Relaxed structures from a DFT study of TiCl4 adsorbed on bare TiN(100)

They can include metastable forms and reference structures, such as a clean host or a free molecule. Learned potentials proposed many of the starting structures, and made any amorphous part.

A slab (Cl4N52Ti53), relaxed in rev-vdW-DF2 with the first 52 atoms held:
109
Lattice="10.7851 0 0 0 10.7851 0 0 0 27.0378" pbc="T T F"
N 0 0 5.007
Ti 2.074 0.415 5.007
N 4.148 0.829 5.007
Ti 6.222 1.245 5.007
N 8.297 1.659 5.007
Ti 10.37 2.074 5.007
N 1.659 2.489 5.007
Ti 3.733 2.904 5.007
N 5.807 3.319 5.007
Ti 7.881 3.733 5.007
N 9.955 4.148 5.007
Ti 1.245 4.563 5.007
N 3.319 4.978 5.007
Ti 5.393 5.393 5.007
N 7.466 5.807 5.007
Ti 9.54 6.222 5.007
N 0.829 6.637 5.007
Ti 2.904 7.052 5.007
N 4.978 7.466 5.007
Ti 7.052 7.881 5.007
N 9.126 8.297 5.007
Ti 0.415 8.711 5.007
N 2.489 9.126 5.007
Ti 4.563 9.54 5.007
N 6.637 9.955 5.007
Ti 8.711 10.37 5.007
Ti 0 0 7.122
N 2.074 0.415 7.122
Ti 4.148 0.829 7.122
N 6.222 1.245 7.122
Ti 8.297 1.659 7.122
N 10.37 2.074 7.122
Ti 1.659 2.489 7.122
N 3.733 2.904 7.122
Ti 5.807 3.319 7.122
N 7.881 3.733 7.122
Ti 9.955 4.148 7.122
N 1.245 4.563 7.122
Ti 3.319 4.978 7.122
N 5.393 5.393 7.122
Ti 7.466 5.807 7.122
N 9.54 6.222 7.122
Ti 0.829 6.637 7.122
N 2.904 7.052 7.122
Ti 4.978 7.466 7.122
N 7.052 7.881 7.122
Ti 9.126 8.297 7.122
N 0.415 8.711 7.122
Ti 2.489 9.126 7.122
N 4.563 9.54 7.122
Ti 6.637 9.955 7.122
N 8.711 10.37 7.122
N 0 0 9.245
Ti 2.069 0.421 9.223
N 4.148 0.831 9.25
Ti 6.219 1.266 9.229
N 8.293 1.663 9.25
Ti 10.364 2.069 9.223
N 1.663 2.492 9.248
Ti 3.749 2.934 9.231
Ti 7.851 3.749 9.232
N 9.954 4.148 9.25
Ti 1.267 4.566 9.229
Ti 9.519 6.219 9.229
N 0.831 6.638 9.25
Ti 2.934 7.036 9.232
Ti 7.036 7.851 9.232
N 9.122 8.293 9.25
Ti 0.42 8.716 9.223
N 2.492 9.122 9.25
Ti 4.566 9.519 9.229
N 6.638 9.954 9.25
Ti 8.716 10.365 9.223
N 5.803 3.326 9.272
N 3.326 4.982 9.272
N 7.459 5.803 9.271
N 4.982 7.459 9.272
Ti 5.391 5.393 9.428
Ti 0 0 11.241
Ti 4.136 0.816 11.234
Ti 8.312 1.655 11.237
Ti 1.654 2.473 11.237
Ti 9.969 4.137 11.234
Ti 0.816 6.649 11.234
Ti 9.13 8.311 11.237
Ti 2.473 9.13 11.237
Ti 6.648 9.97 11.234
N 6.23 1.213 11.346
N 3.715 2.879 11.341
N 7.906 3.715 11.34
N 1.213 4.554 11.346
N 9.571 6.23 11.346
N 2.878 7.07 11.34
N 7.07 7.906 11.341
N 4.554 9.572 11.346
N 2.069 0.414 11.386
N 10.371 2.069 11.386
Ti 5.818 3.246 11.379
Ti 3.247 4.967 11.378
Ti 7.539 5.817 11.379
Ti 4.969 7.539 11.379
N 0.414 8.715 11.386
N 8.716 10.371 11.386
N 5.393 5.393 11.487
Ti 5.393 5.393 13.44
Cl 5.848 3.094 13.883
Cl 3.094 4.936 13.882
Cl 7.69 5.848 13.883
Cl 4.935 7.691 13.882

A slab (Cl4N52Ti53), relaxed in vdW-DF2 with the first 52 atoms held:
109
Lattice="11.0371 0 0 0 11.0371 0 0 0 27.6696" pbc="T T F"
N 0 0 5.124
Ti 2.122 0.424 5.124
N 4.245 0.849 5.124
Ti 6.367 1.274 5.124
N 8.491 1.698 5.124
Ti 10.613 2.122 5.124
N 1.698 2.547 5.124
Ti 3.821 2.972 5.124
N 5.943 3.396 5.124
Ti 8.065 3.821 5.124
N 10.188 4.245 5.124
Ti 1.274 4.67 5.124
N 3.396 5.094 5.124
Ti 5.519 5.519 5.124
N 7.641 5.943 5.124
Ti 9.763 6.367 5.124
N 0.849 6.792 5.124
Ti 2.972 7.217 5.124
N 5.094 7.641 5.124
Ti 7.217 8.065 5.124
N 9.339 8.491 5.124
Ti 0.424 8.915 5.124
N 2.547 9.339 5.124
Ti 4.67 9.763 5.124
N 6.792 10.188 5.124
Ti 8.915 10.613 5.124
Ti 0 0 7.288
N 2.122 0.424 7.288
Ti 4.245 0.849 7.288
N 6.367 1.274 7.288
Ti 8.491 1.698 7.288
N 10.613 2.122 7.288
Ti 1.698 2.547 7.288
N 3.821 2.972 7.288
Ti 5.943 3.396 7.288
N 8.065 3.821 7.288
Ti 10.188 4.245 7.288
N 1.274 4.67 7.288
Ti 3.396 5.094 7.288
N 5.519 5.519 7.288
Ti 7.641 5.943 7.288
N 9.763 6.367 7.288
Ti 0.849 6.792 7.288
N 2.972 7.217 7.288
Ti 5.094 7.641 7.288
N 7.217 8.065 7.288
Ti 9.339 8.491 7.288
N 0.424 8.915 7.288
Ti 2.547 9.339 7.288
N 4.67 9.763 7.288
Ti 6.792 10.188 7.288
N 8.915 10.613 7.288
Ti 2.116 0.432 9.434
Ti 6.364 1.303 9.448
Ti 10.605 2.116 9.434
Ti 1.304 4.673 9.448
Ti 9.734 6.364 9.448
Ti 0.431 8.921 9.434
Ti 4.673 9.734 9.448
Ti 8.921 10.606 9.434
N 0 0 9.467
N 4.244 0.849 9.474
N 8.487 1.703 9.473
N 1.703 2.55 9.472
Ti 3.845 3.015 9.458
N 5.938 3.408 9.504
Ti 8.022 3.845 9.459
N 10.188 4.244 9.474
N 3.408 5.099 9.504
N 7.629 5.938 9.503
N 0.849 6.793 9.474
Ti 3.015 7.192 9.459
N 5.099 7.629 9.504
Ti 7.192 8.022 9.459
N 9.334 8.487 9.473
N 2.55 9.334 9.473
N 6.793 10.188 9.474
Ti 5.518 5.519 9.71
Ti 0 0 11.506
Ti 4.225 0.821 11.498
Ti 8.518 1.697 11.502
Ti 1.696 2.519 11.502
Ti 10.217 4.226 11.498
Ti 0.821 6.812 11.498
Ti 9.34 8.517 11.502
Ti 2.519 9.34 11.502
Ti 6.811 10.218 11.498
N 2.115 0.421 11.637
N 6.378 1.238 11.604
N 10.616 2.115 11.637
N 3.8 2.941 11.599
N 8.096 3.8 11.598
N 1.238 4.659 11.604
N 9.798 6.378 11.604
N 2.94 7.237 11.598
N 7.237 8.096 11.599
N 0.421 8.921 11.637
N 4.659 9.799 11.604
N 8.922 10.616 11.637
Ti 5.953 3.288 11.67
Ti 3.289 5.085 11.669
Ti 7.749 5.952 11.67
Ti 5.087 7.749 11.67
N 5.519 5.519 11.807
Ti 5.519 5.519 13.783
Cl 5.984 3.168 14.237
Cl 3.168 5.052 14.236
Cl 7.868 5.984 14.237
Cl 5.051 7.869 14.236
